Relaxed crystal structures

Sr2La2SiTe2Se (R-3m), relaxed in r2SCAN+rVV10:
{"group": "R-3m", "cell": {"a": 4.509, "c": 45.032}, "sites": [["Se", "3a", 0, 0, 0], ["Si", "3b", 0, 0, 0.5], ["La", "6c", 0, 0, 0.1298], ["Te", "6c", 0, 0, 0.2496], ["Sr", "6c", 0, 0, 0.3725]]}

Sr3LaAsTe2Se (R3m), relaxed in r2SCAN+rVV10:
{"group": "R3m", "cell": {"a": 4.534, "c": 44.93}, "sites": [["Se", "3a", 0, 0, 0], ["La", "3a", 0, 0, 0.1295], ["Te", "3a", 0, 0, 0.2497], ["Sr", "3a", 0, 0, 0.3715], ["As", "3a", 0, 0, 0.496], ["Sr", "3a", 0, 0, 0.6265], ["Te", "3a", 0, 0, 0.7501], ["Sr", "3a", 0, 0, 0.8714]]}

Sr3LaSbTe2Se (R3m), relaxed in r2SCAN+rVV10:
{"group": "R3m", "cell": {"a": 4.622, "c": 45.352}, "sites": [["Se", "3a", 0, 0, 0], ["La", "3a", 0, 0, 0.1259], ["Te", "3a", 0, 0, 0.2517], ["Sr", "3a", 0, 0, 0.3703], ["Sb", "3a", 0, 0, 0.4968], ["Sr", "3a", 0, 0, 0.6273], ["Te", "3a", 0, 0, 0.7479], ["Sr", "3a", 0, 0, 0.8745]]}

Ca3LaAsTe2Se (R3m), relaxed in r2SCAN+rVV10:
{"group": "R3m", "cell": {"a": 4.384, "c": 43.017}, "sites": [["Se", "3a", 0, 0, 0], ["La", "3a", 0, 0, 0.131], ["Te", "3a", 0, 0, 0.2515], ["Ca", "3a", 0, 0, 0.3703], ["As", "3a", 0, 0, 0.5005], ["Ca", "3a", 0, 0, 0.6274], ["Te", "3a", 0, 0, 0.748], ["Ca", "3a", 0, 0, 0.874]]}

Li4CaLaSbTe2Se (P3m1), relaxed in r2SCAN+rVV10:
{"group": "P3m1", "cell": {"a": 4.512, "c": 14.658}, "sites": [["Se", "1a", 0, 0, 0], ["Li", "1b", "1/3", "2/3", 0.0479], ["Li", "1a", 0, 0, 0.1731], ["Te", "1b", "1/3", "2/3", 0.2417], ["La", "1c", "2/3", "1/3", 0.3847], ["Sb", "1a", 0, 0, 0.5043], ["Ca", "1b", "1/3", "2/3", 0.6309], ["Te", "1c", "2/3", "1/3", 0.7574], ["Li", "1a", 0, 0, 0.8217], ["Li", "1c", "2/3", "1/3", 0.945]]}

Sr4LaSbTe2Se2 (R3m), relaxed in r2SCAN+rVV10:
{"group": "R3m", "cell": {"a": 4.583, "c": 56.173}, "sites": [["Se", "3a", 0, 0, 0], ["La", "3a", 0, 0, 0.1026], ["Te", "3a", 0, 0, 0.2048], ["Sr", "3a", 0, 0, 0.3015], ["Te", "3a", 0, 0, 0.3994], ["Sr", "3a", 0, 0, 0.5027], ["Se", "3a", 0, 0, 0.6045], ["Sr", "3a", 0, 0, 0.6969], ["Sb", "3a", 0, 0, 0.7998], ["Sr", "3a", 0, 0, 0.906]]}

LiSr4AsTe2Se (P63/mmc), relaxed in r2SCAN+rVV10:
{"group": "P6_3/mmc", "cell": {"a": 4.558, "c": 30.941}, "sites": [["Se", "2a", 0, 0, 0], ["Sr", "4f", "1/3", "2/3", 0.0566], ["Te", "4f", "2/3", "1/3", 0.1207], ["Sr", "4e", 0, 0, 0.1843], ["As", "2c", "1/3", "2/3", 0.25], ["Li", "2d", "2/3", "1/3", 0.25]]}

Sr4MgSiTe2Se (P63/mmc), relaxed in r2SCAN+rVV10:
{"group": "P6_3/mmc", "cell": {"a": 4.601, "c": 31.499}, "sites": [["Se", "2a", 0, 0, 0], ["Sr", "4f", "1/3", "2/3", 0.0552], ["Te", "4f", "2/3", "1/3", 0.1176], ["Sr", "4e", 0, 0, 0.1796], ["Si", "2c", "1/3", "2/3", 0.25], ["Mg", "2d", "2/3", "1/3", 0.25]]}

Sr4MgSiTe2Se (P63/mmc), relaxed in r2SCAN:
{"group": "P6_3/mmc", "cell": {"a": 4.619, "c": 31.719}, "sites": [["Se", "2a", 0, 0, 0], ["Sr", "4f", "1/3", "2/3", 0.0552], ["Te", "4f", "2/3", "1/3", 0.1177], ["Sr", "4e", 0, 0, 0.1796], ["Si", "2c", "1/3", "2/3", 0.25], ["Mg", "2d", "2/3", "1/3", 0.25]]}

Sr4MgSiTe2Se (P63/mmc), relaxed in r2SCANh:
{"group": "P6_3/mmc", "cell": {"a": 4.619, "c": 31.719}, "sites": [["Se", "2a", 0, 0, 0], ["Sr", "4f", "1/3", "2/3", 0.0552], ["Te", "4f", "2/3", "1/3", 0.1177], ["Sr", "4e", 0, 0, 0.1796], ["Si", "2c", "1/3", "2/3", 0.25], ["Mg", "2d", "2/3", "1/3", 0.25]]}

Sr4MgSiTe2Se (P4/nmm), relaxed in r2SCAN+rVV10:
{"group": "P4/nmm", "origin": 2, "cell": {"a": 4.602, "c": 27.143}, "sites": [["Mg", "2a", 0.75, 0.25, 0], ["Si", "2c", 0.25, 0.25, 0.0602], ["Sr", "2c", 0.25, 0.25, 0.1926], ["Te", "2c", 0.25, 0.25, 0.3149], ["Sr", "2c", 0.25, 0.25, 0.4384], ["Te", "2c", 0.25, 0.25, 0.5619], ["Sr", "2c", 0.25, 0.25, 0.6858], ["Se", "2c", 0.25, 0.25, 0.8002], ["Sr", "2c", 0.25, 0.25, 0.91]]}
